Relaxed surfaces of KNa2Sb3Li6 (Immm)

Miller indices refer to the conventional cell with roughly a = 4.9 Å, b = 14.7 Å, c = 7.0 Å. A slab's termination, or an adsorbate's site, needn't be the most stable one. Unless it was free, the lattice is the bulk crystal's, which may come from another functional.

A (010) slab (2 K, 12 Li, 4 Na and 6 Sb atoms), relaxed in r2SCAN with the first 8 atoms held:
24
Lattice="4.8947 0 0 0 6.981 0 0 0 27.8093" pbc="T T F"
Li 2.447 1.708 12.643
Sb 0 3.49 12.639
Li 2.447 5.273 12.643
Na 0 0 12.655
Sb 2.447 0 15.155
Li 0 1.648 15.155
K 2.447 3.49 15.155
Li 0 5.333 15.155
K 0 0 7.033
Sb 0 3.49 7.888
Li 2.447 2.101 8.107
Li 2.447 4.88 8.107
Sb 2.447 0 10.141
Li 0 1.68 10.114
Li 0 5.301 10.114
Na 2.447 3.49 10.499
Na 0 0 17.52
Li 2.447 1.736 17.75
Li 2.447 5.245 17.75
Sb 0 3.49 17.823
Sb 2.447 0 19.981
Li 0 1.406 19.977
Li 0 5.575 19.977
Na 2.447 3.49 20.15

A (031) slab (6 K, 36 Li, 12 Na and 18 Sb atoms), relaxed in r2SCAN with the first 30 atoms held:
72
Lattice="9.7894 0 0 2.4474 12.8077 0 0 0 27.619" pbc="T T F"
Na 2.447 1.414 11.834
Na 7.342 1.414 11.834
K 4.895 5.708 11.8
K 9.789 5.708 11.8
Na 2.447 10.001 11.765
Na 7.342 10.001 11.765
Li 4.895 11.404 12.739
Li 9.789 11.404 12.739
Li 4.895 2.804 12.826
Li 9.789 2.804 12.826
Li 2.447 7.214 12.86
Li 7.342 7.214 12.86
Sb 4.895 0.056 13.762
Sb 9.789 0.056 13.762
Sb 4.895 8.561 13.809
Sb 9.789 8.561 13.809
Sb 2.447 4.259 13.857
Sb 7.342 4.259 13.857
Li 2.447 1.511 14.792
Li 7.342 1.511 14.792
Li 2.447 9.909 14.759
Li 7.342 9.909 14.759
Li 4.895 5.719 14.88
Li 9.789 5.719 14.88
Na 4.895 2.901 15.785
Na 9.789 2.901 15.785
K 4.895 11.415 15.819
K 9.789 11.415 15.819
Na 2.447 7.122 15.854
Na 7.342 7.122 15.854
K 9.787 0.044 7.364
Na 4.911 8.518 7.961
Na 9.773 8.524 7.963
Li 4.915 5.447 8.812
Li 9.768 5.444 8.787
Li 2.638 1.408 8.987
Li 7.155 1.418 8.987
Li 7.342 10.218 8.978
Li 2.447 9.966 9.12
Sb 2.444 7.175 9.549
Sb 9.787 2.722 9.648
Sb 7.344 7.224 9.556
Sb 4.852 11.342 9.685
Sb 9.832 11.345 9.691
Sb 4.895 2.793 9.813
Li 2.441 4.167 10.002
Li 7.348 4.162 10.072
Li 4.894 0.037 10.551
Li 9.791 0.034 10.726
Li 4.906 8.616 10.767
Li 9.778 8.618 10.768
Li 2.446 4.281 16.893
Li 4.906 8.505 16.851
Li 9.778 8.507 16.852
Li 7.342 4.278 17.068
Li 4.889 0.153 17.547
Li 9.796 0.148 17.617
Sb 7.341 1.522 17.806
Sb 4.852 5.777 17.928
Sb 9.833 5.78 17.934
Sb 2.45 1.593 17.971
Sb 2.45 9.947 18.07
Sb 7.34 9.898 18.063
Li 2.448 7.157 18.499
Li 5.082 2.897 18.631
Li 9.599 2.907 18.632
Li 7.342 6.904 18.641
Li 4.916 11.679 18.832
Li 9.769 11.676 18.807
Na 4.911 8.599 19.656
Na 9.773 8.604 19.658
K 2.45 4.271 20.255

A (101) slab (6 K, 36 Li, 12 Na and 18 Sb atoms), relaxed in r2SCAN:
72
Lattice="8.5259 0 0 0 14.7495 0 0 0 27.5832" pbc="T T F"
K 0.021 0 7.183
Na 4.258 2.514 7.91
Na 4.258 12.235 7.91
Li 7.141 7.375 8.675
Li 2.736 5.027 8.877
Li 2.736 9.723 8.877
Li 2.837 0 8.987
Li 7.146 2.546 8.983
Li 7.146 12.204 8.983
Sb 5.697 0 9.363
Sb 1.44 2.464 9.508
Sb 1.44 12.285 9.508
Sb 5.62 4.87 9.59
Sb 5.62 9.88 9.59
Li 4.239 7.375 9.666
Sb 1.408 7.375 9.76
Li 8.517 4.936 9.856
Li 8.517 9.813 9.856
Li 8.427 0 10.564
Li 4.213 2.692 10.795
Li 4.213 12.058 10.795
K 2.852 0 11.737
K 6.981 7.375 11.718
Na 7.173 2.658 11.826
Na 2.794 5.194 11.781
Na 2.794 9.555 11.781
Na 7.173 12.091 11.826
Li 5.792 0 12.686
Li 1.431 2.567 12.794
Li 5.571 4.904 12.85
Li 1.285 7.375 12.828
Li 5.571 9.845 12.85
Li 1.431 12.182 12.794
Sb 8.484 0 13.582
Sb 4.237 2.51 13.689
Sb 4.237 12.239 13.689
Sb 8.456 4.864 13.894
Sb 8.456 9.885 13.894
Sb 4.209 7.375 14.001
Li 7.122 2.47 14.733
Li 7.122 12.279 14.733
Li 2.882 0 14.755
Li 2.736 4.808 14.79
Li 2.736 9.942 14.79
Li 6.901 7.375 14.897
Na 1.373 2.18 15.802
Na 5.52 4.716 15.757
K 1.315 7.375 15.846
Na 5.52 10.033 15.757
Na 1.373 12.569 15.802
K 5.712 0 15.865
Li 8.48 4.683 16.788
Li 8.48 10.066 16.788
Li 4.266 7.375 17.019
Li 4.176 2.439 17.727
Li 4.176 12.311 17.727
Sb 2.759 0 17.823
Li 8.454 0 17.917
Sb 7.073 2.505 17.994
Sb 7.073 12.245 17.994
Sb 2.727 4.91 18.075
Sb 2.727 9.839 18.075
Sb 6.996 7.375 18.22
Li 5.547 4.829 18.601
Li 1.33 7.375 18.596
Li 5.547 9.921 18.601
Li 1.431 2.348 18.707
Li 1.431 12.401 18.707
Li 5.552 0 18.909
Na 8.435 4.86 19.673
Na 8.435 9.889 19.673
K 4.146 7.375 20.4

A (132) slab (5 K, 30 Li, 10 Na and 15 Sb atoms), relaxed in r2SCAN:
60
Lattice="8.5182 0 0 0.048 12.0235 0 0 0 25.5385" pbc="T T F"
K 5.704 7.908 6.825
Li 3.118 0.752 7.856
Sb 5.707 1.964 7.925
Na 2.838 3.959 7.857
Sb 0.057 5.929 7.909
Sb 2.835 9.958 7.879
Na 0.067 11.968 7.874
Li 8.257 3.136 7.993
Li 2.569 7.146 8.048
Li 5.467 11.16 7.979
Li 5.996 4.74 8.063
Li 0.317 8.754 8.071
Li 7.082 6.983 10.117
Li 4.376 8.846 10.052
Sb 1.383 1.954 10.194
Li 4.353 2.987 10.225
Li 1.359 4.985 10.226
Sb 4.284 5.952 10.176
Sb 7.177 9.943 10.213
Li 7.149 0.99 10.298
Li 1.43 10.914 10.281
Na 7.15 3.955 10.503
Na 1.447 7.957 10.517
K 4.3 11.964 10.466
Sb 8.463 5.945 12.715
Li 2.962 6.994 12.704
Na 5.722 7.967 12.696
Li 8.475 8.99 12.71
Li 2.728 0.886 12.835
Sb 5.746 1.934 12.823
Li 8.477 2.878 12.784
K 2.845 3.94 12.769
Li 5.732 5.001 12.754
Sb 2.869 9.952 12.769
Li 5.781 10.913 12.828
Na 8.534 11.936 12.843
Na 7.059 3.925 15.036
Na 4.291 11.947 15.022
K 1.438 7.939 15.073
Li 7.059 6.89 15.24
Li 4.331 2.894 15.312
Li 1.337 4.892 15.314
Sb 4.307 5.926 15.345
Li 4.308 8.989 15.258
Sb 7.079 9.961 15.326
Li 7.127 0.897 15.421
Sb 1.406 1.927 15.362
Li 1.362 11.058 15.487
Li 3.121 0.733 17.491
Li 8.213 3.139 17.475
Li 5.951 4.744 17.545
Li 5.421 11.15 17.468
Sb 5.633 1.951 17.629
Sb 8.501 5.915 17.613
Li 0.271 8.743 17.56
Na 2.852 3.921 17.681
Li 2.572 7.128 17.682
Na 5.671 7.935 17.665
Sb 2.903 9.945 17.66
K 8.552 11.995 18.714
